Relaxed crystal structures

V2PtN (P63/mmc), relaxed in r2SCAN:
{"group": "P6_3/mmc", "cell": {"a": 2.883, "c": 12.874}, "sites": [["V", "4f", "1/3", "2/3", 0.583], ["Pt", "2c", "1/3", "2/3", 0.25], ["N", "2a", 0, 0, 0]]}

V2RuN (P63/mmc), relaxed in r2SCAN:
{"group": "P6_3/mmc", "cell": {"a": 2.829, "c": 12.829}, "sites": [["V", "4f", "1/3", "2/3", 0.5874], ["Ru", "2c", "1/3", "2/3", 0.25], ["N", "2a", 0, 0, 0]]}
